Relaxed structures: I4/mmm RbAgO(110) on Fd-3m Si(110)

2 cells of RbAgO(110) on 4 of Si(110), with [1-1-1] along [1-10]; the film is strained by +4.1% and −1.1% in the plane and −0.9% along its normal. The learned potential PET-MAD placed the film on the substrate, for up to three pairs of terminations. DFT then relaxed up to 6 Å on each side of the interface, with the rest of the substrate held and the rest of the film rigid, and the same atoms of each slab alone.

The interface (24 Ag, 8 H, 24 O, 24 Rb and 96 Si atoms), relaxed in r2SCAN+rVV10:
176
Lattice="-7.6806 0 0 -3.8403 -10.862 0 0 0 57.6" pbc="T T F"
H -7.673 -8.639 7.071
H -3.832 -8.639 7.071
H -9.589 -6.282 7.071
H -5.749 -6.282 7.071
H -7.673 -3.208 7.071
H -3.832 -3.208 7.071
H -5.749 -0.851 7.071
H -1.909 -0.851 7.071
Si -9.593 -10.842 8.287
Si -5.753 -10.842 8.287
Si -7.672 -9.507 8.288
Si -3.832 -9.507 8.288
Si -5.753 -5.411 8.287
Si -1.913 -5.411 8.287
Si -7.672 -4.076 8.288
Si -3.832 -4.076 8.288
Si -7.675 -8.139 10.187
Si -3.834 -8.139 10.187
Si -9.594 -6.785 10.186
Si -5.754 -6.785 10.186
Si -7.675 -2.708 10.187
Si -3.835 -2.708 10.187
Si -5.754 -1.354 10.186
Si -1.913 -1.354 10.186
Si -9.598 -10.858 12.101
Si -5.758 -10.858 12.101
Si -7.677 -9.503 12.1
Si -3.836 -9.503 12.1
Si -9.598 -5.427 12.101
Si -5.758 -5.427 12.101
Si -7.677 -4.072 12.1
Si -3.836 -4.072 12.1
Si -7.681 -8.146 14.014
Si -3.84 -8.146 14.014
Si -9.601 -6.789 14.014
Si -5.76 -6.789 14.014
Si -7.681 -2.716 14.014
Si -3.84 -2.716 14.014
Si -5.76 -1.358 14.014
Si -1.92 -1.358 14.014
Si -7.681 -9.504 15.934
Si -3.84 -9.504 15.934
Si -5.76 -5.431 15.934
Si -1.92 -5.431 15.934
Si -7.681 -4.073 15.934
Si -3.84 -4.073 15.934
Si -5.76 0 15.934
Si -1.92 0 15.934
Si -7.681 -8.146 17.855
Si -3.84 -8.146 17.855
Si -9.601 -6.789 17.855
Si -5.76 -6.789 17.855
Si -7.681 -2.716 17.855
Si -3.84 -2.716 17.855
Si -5.76 -1.358 17.855
Si -1.92 -1.358 17.855
Si -7.681 -9.504 19.775
Si -3.84 -9.504 19.775
Si -5.76 -5.431 19.775
Si -1.92 -5.431 19.775
Si -7.681 -4.073 19.775
Si -3.84 -4.073 19.775
Si -5.76 0 19.775
Si -1.92 0 19.775
Si -7.681 -8.146 21.695
Si -3.84 -8.146 21.695
Si -9.601 -6.789 21.695
Si -5.76 -6.789 21.695
Si -7.681 -2.716 21.695
Si -3.84 -2.716 21.695
Si -5.76 -1.358 21.695
Si -1.92 -1.358 21.695
Si -7.681 -9.504 23.615
Si -3.84 -9.504 23.615
Si -5.76 -5.431 23.615
Si -1.92 -5.431 23.615
Si -7.681 -4.073 23.615
Si -3.84 -4.073 23.615
Si -5.76 0 23.615
Si -1.92 0 23.615
Si -7.676 -8.111 25.481
Si -3.831 -8.096 25.465
Si -9.598 -6.767 25.519
Si -5.793 -1.441 25.528
Si -5.766 -6.747 25.569
Si -7.735 -2.807 25.623
Si -3.823 -2.738 25.61
Si -1.886 -1.319 25.584
Si -7.635 -9.514 27.334
Si -5.59 -10.677 27.433
Si -3.615 -9.312 27.428
Si -5.694 -0.011 27.36
Si -2.056 -5.664 27.598
Si -5.866 -5.528 27.614
Si -7.819 -4.177 27.645
Si -3.891 -4.181 27.566
Si -3.724 -2.271 28.902
Si -2.724 -7.65 28.951
Si -8.094 -8.265 29.227
Si -7.694 -2.545 29.388
Si -5.715 -1.272 29.353
Si -1.821 -1.014 29.444
Si -6.413 -6.644 29.655
Si -4.519 -7.806 30.549
Ag -6.326 -9.685 30.662
Rb -4.587 -4.537 31.63
Ag -7.872 -3.092 31.943
Rb -10.4 -10.338 32.041
O -4.003 -7.456 32.048
Rb -8.863 -6.678 32.157
O -2.037 -3.95 32.221
O -7.814 -9.421 32.26
O -6.026 -2.245 32.3
Rb -3.413 -1.377 32.48
Ag -4.151 -7.651 34.105
Ag -7.726 -9.335 34.249
Ag -2.003 -3.946 34.244
Ag -6.106 -2.347 34.309
O -4.023 -7.75 36.139
O -7.798 -9.336 36.306
Ag -5.911 -8.543 36.268
O -2.106 -3.944 36.288
O -6.007 -2.346 36.348
Rb -10.538 -10.393 36.401
Rb -9.035 -6.72 36.399
Rb -4.778 -4.962 36.401
Ag -7.897 -3.148 36.372
Rb -3.275 -1.289 36.399
Rb -8.072 -9.434 39.029
Rb -3.818 -7.678 39.028
Rb -2.312 -4.003 39.029
Rb -5.738 -2.247 39.028
Ag -6.906 -5.838 39.147
Ag -1.145 -0.407 39.147
O -10.762 -10.463 39.162
O -8.806 -6.649 39.162
O -5.002 -5.032 39.162
O -3.045 -1.218 39.162
Ag -10.758 -10.466 41.203
Ag -8.813 -6.648 41.205
Ag -4.998 -5.035 41.203
Ag -3.053 -1.217 41.205
O -10.764 -10.465 43.244
O -8.808 -6.641 43.248
O -5.004 -5.034 43.244
O -3.048 -1.21 43.248
Ag -6.908 -5.835 43.263
Ag -1.147 -0.404 43.263
Rb -8.075 -9.435 43.381
Rb -3.817 -7.677 43.382
Rb -2.315 -4.004 43.381
Rb -5.738 -2.246 43.382
Rb -10.539 -10.393 46.01
Rb -9.032 -6.719 46.011
Rb -4.778 -4.962 46.01
Rb -3.272 -1.288 46.011
O -7.846 -9.364 46.143
Ag -5.945 -8.554 46.129
O -4.042 -7.747 46.143
O -2.085 -3.933 46.143
Ag -7.866 -3.123 46.129
O -5.962 -2.316 46.143
Ag -7.857 -9.36 48.187
Ag -4.042 -7.735 48.185
Ag -2.097 -3.929 48.187
Ag -5.962 -2.304 48.185
O -7.854 -9.355 50.231
O -4.057 -7.727 50.227
O -2.094 -3.924 50.231
O -5.977 -2.296 50.227
Ag -5.958 -8.538 50.259
Ag -7.879 -3.107 50.259
Rb -10.449 -10.33 50.515
Rb -9.144 -6.759 50.519
Rb -4.688 -4.899 50.515
Rb -3.384 -1.328 50.519

The strained slab of I4/mmm RbAgO(110) alone (24 Ag, 24 O and 24 Rb atoms), relaxed in r2SCAN+rVV10:
72
Lattice="-7.6806 0 0 -3.8403 -10.862 0 0 0 32" pbc="T T F"
Rb -10.456 -10.379 6.747
Rb -9.162 -6.808 6.734
Rb -4.694 -4.945 6.747
Rb -3.395 -1.374 6.747
O -7.862 -9.399 6.971
Ag -5.968 -8.589 6.965
O -4.074 -7.78 6.97
O -2.098 -3.97 6.97
Ag -7.885 -3.158 6.965
O -5.991 -2.348 6.971
Ag -7.856 -9.402 9.015
Ag -4.067 -7.798 9.015
Ag -2.093 -3.973 9.015
Ag -5.986 -2.367 9.016
O -7.854 -9.408 11.059
Ag -5.955 -8.611 11.081
O -4.056 -7.814 11.058
O -2.093 -3.977 11.058
Ag -7.875 -3.18 11.081
O -5.976 -2.382 11.059
Rb -10.546 -10.446 11.188
Rb -9.043 -6.773 11.186
Rb -4.785 -5.015 11.188
Rb -3.282 -1.342 11.186
Rb -8.08 -9.487 13.816
Rb -3.826 -7.731 13.815
Rb -2.32 -4.056 13.816
Rb -5.746 -2.3 13.815
O -10.77 -10.516 13.949
O -8.813 -6.702 13.949
Ag -6.913 -5.891 13.934
O -5.01 -5.085 13.949
O -3.053 -1.271 13.949
Ag -1.153 -0.46 13.934
Ag -10.766 -10.519 15.99
Ag -8.821 -6.701 15.992
Ag -5.006 -5.088 15.99
Ag -3.06 -1.27 15.992
O -10.772 -10.518 18.031
O -8.816 -6.694 18.035
Ag -6.915 -5.888 18.05
O -5.012 -5.087 18.031
O -3.056 -1.263 18.035
Ag -1.155 -0.457 18.05
Rb -8.083 -9.488 18.168
Rb -3.825 -7.73 18.169
Rb -2.322 -4.057 18.168
Rb -5.745 -2.299 18.169
Rb -10.546 -10.446 20.797
Rb -9.04 -6.772 20.798
Rb -4.786 -5.015 20.797
Rb -3.28 -1.341 20.798
O -7.853 -9.417 20.93
Ag -5.953 -8.607 20.916
O -4.05 -7.8 20.93
O -2.093 -3.986 20.93
Ag -7.873 -3.176 20.916
O -5.97 -2.369 20.93
Ag -7.865 -9.413 22.974
Ag -4.05 -7.788 22.972
Ag -2.104 -3.982 22.974
Ag -5.97 -2.357 22.972
O -7.862 -9.408 25.018
Ag -5.966 -8.591 25.046
O -4.065 -7.78 25.014
O -2.102 -3.977 25.018
Ag -7.886 -3.16 25.046
O -5.985 -2.349 25.014
Rb -10.457 -10.383 25.302
Rb -9.152 -6.812 25.306
Rb -4.696 -4.952 25.302
Rb -3.392 -1.381 25.306
